Relaxed point defects in ZnCr2O7 (C2)

Each is one defect in a periodic cell, named by the atoms that it adds and removes. Nearby atoms may have rearranged, and its site needn't be the most stable one. Unless it was free, the lattice is the bulk crystal's, which may come from another functional.

One O vacancy (Cr16O55Zn8, net moment 2 μB), relaxed in r2SCAN+U:
79
Lattice="4.7405 0 9.5146 7.2229 8.0686 0.2391 -19.1864 0 -9.9928" pbc="T T T"
Cr -11.125 7.762 -7.601
Cr -14.398 0.655 -7.294
Cr -10.901 4.648 -7.27
O -10.558 6.314 -6.703
O -14.086 2.086 -6.628
O -11.615 3.821 -6.072
O -8.022 7.804 -6.026
Zn -13.476 3.555 -5.339
Zn -9.782 7.713 -5.052
O -8.168 3.633 -4.249
O -12.901 2.027 -4.07
O -9.275 6.038 -4.052
O -4.51 7.736 -4.133
O -9.185 0.819 -3.839
O -5.636 4.891 -3.736
Cr -12.56 0.619 -3.368
Cr -9.022 4.627 -3.31
O -10.568 3.885 -2.933
O -3.311 3.851 -2.743
O -6.84 7.881 -2.691
O 0.357 7.914 -2.528
Cr -8.42 0.591 -2.44
Cr -4.844 4.635 -2.352
O -11.728 0.878 -2.01
O -8.25 4.875 -1.917
O -4.562 0.871 -1.694
O -8.178 2.015 -1.723
O -1.052 4.97 -1.709
O -4.53 6.037 -1.625
O -5.697 3.668 -1.388
O -0.79 1.93 -1.151
O -2.049 7.682 -1.242
Zn -7.568 3.514 -0.518
Zn -3.886 7.57 -0.356
Zn -0.413 3.708 -0.34
Zn 3.323 7.567 -0.072
O -9.416 3.664 0.388
O -5.734 7.703 0.43
O -2.165 3.704 0.634
O -10.44 0.868 0.829
O -6.879 2.045 0.779
O -6.896 4.852 0.811
O 1.463 7.72 0.774
O -3.214 6.132 0.93
O -3.175 0.821 1.045
O 3.901 6.035 1.149
O 0.385 4.723 1.157
Cr -6.605 0.63 1.497
Cr -2.992 4.692 1.626
Cr 4.217 4.632 1.866
O -4.529 3.985 1.951
O -0.913 7.931 2.102
O 2.7 3.861 2.3
Cr -2.409 0.561 2.45
O 6.282 7.789 2.386
Cr 1.142 4.595 2.586
O -5.829 0.888 2.891
O -2.197 4.878 3.025
O 1.419 0.831 3.161
O -2.095 1.979 3.158
O 5.044 4.9 3.227
O 1.337 6.053 3.233
O 0.317 3.628 3.57
O 3.895 7.705 3.653
Zn -1.568 3.495 4.396
Zn 2.062 7.582 4.47
O 3.839 3.651 5.507
O 2.658 6.023 5.64
O -0.866 2.025 5.694
O 7.528 7.728 5.709
O 2.857 0.952 6.127
O 6.297 4.931 6.083
Cr -0.586 0.618 6.42
Cr 2.94 4.642 6.405
Cr 3.626 0.592 7.504
Cr 7.098 4.661 7.457
O 7.399 6.067 8.18
O 6.236 3.691 8.424
O 9.955 7.633 8.594
